Relaxed crystal structures

CaCuO2 (P4/mmm), relaxed in HSE06:
{"group": "P4/mmm", "cell": {"a": 3.848, "c": 3.175}, "sites": [["Cu", "1a", 0, 0, 0], ["O", "2f", 0, 0.5, 0], ["Ca", "1d", 0.5, 0.5, 0.5]]}

NaCuOF (Pmmm), relaxed in r2SCAN:
{"group": "Pmmm", "cell": {"a": 3.605, "b": 4.181, "c": 3.071}, "sites": [["Cu", "1a", 0, 0, 0], ["O", "1b", 0.5, 0, 0], ["F", "1e", 0, 0.5, 0], ["Na", "1h", 0.5, 0.5, 0.5]]}

CuCdO2 (Pmma), relaxed in r2SCAN:
{"group": "Pmma", "cell": {"a": 6.703, "b": 4.085, "c": 3.413}, "sites": [["Cu", "2a", 0, 0, 0], ["O", "2b", 0, 0.5, 0], ["O", "2e", 0.25, 0, 0.2689], ["Cd", "2f", 0.25, 0.5, 0.5266]]}

CuMgO2 (Pmma), relaxed in r2SCAN:
{"group": "Pmma", "cell": {"a": 6.067, "b": 4.079, "c": 3.05}, "sites": [["Cu", "2a", 0, 0, 0], ["O", "2b", 0, 0.5, 0], ["O", "2e", 0.25, 0, 0.4022], ["Mg", "2f", 0.25, 0.5, 0.4874]]}

PbCuO2 (Pmma), relaxed in r2SCAN:
{"group": "Pmma", "cell": {"a": 7.539, "b": 3.986, "c": 4.076}, "sites": [["Cu", "2a", 0, 0, 0], ["O", "2b", 0, 0.5, 0], ["O", "2e", 0.25, 0, 0.076], ["Pb", "2f", 0.25, 0.5, 0.3728]]}

CuZnO2 (Pmma), relaxed in r2SCAN:
{"group": "Pmma", "cell": {"a": 6.177, "b": 4.013, "c": 3.133}, "sites": [["Cu", "2a", 0, 0, 0], ["O", "2b", 0, 0.5, 0], ["O", "2e", 0.25, 0, 0.3788], ["Zn", "2f", 0.25, 0.5, 0.5083]]}

SrCuO2 (P4/mmm), relaxed in r2SCANh:
{"group": "P4/mmm", "cell": {"a": 3.906, "c": 3.434}, "sites": [["Cu", "1a", 0, 0, 0], ["O", "2f", 0, 0.5, 0], ["Sr", "1d", 0.5, 0.5, 0.5]]}

Ca2CuO2F2 (I4/mmm), relaxed in r2SCANh:
{"group": "I4/mmm", "cell": {"a": 3.836, "c": 11.751}, "sites": [["Cu", "2a", 0, 0, 0], ["O", "4c", 0, 0.5, 0], ["F", "4d", 0, 0.5, 0.25], ["Ca", "4e", 0, 0, 0.3653]]}
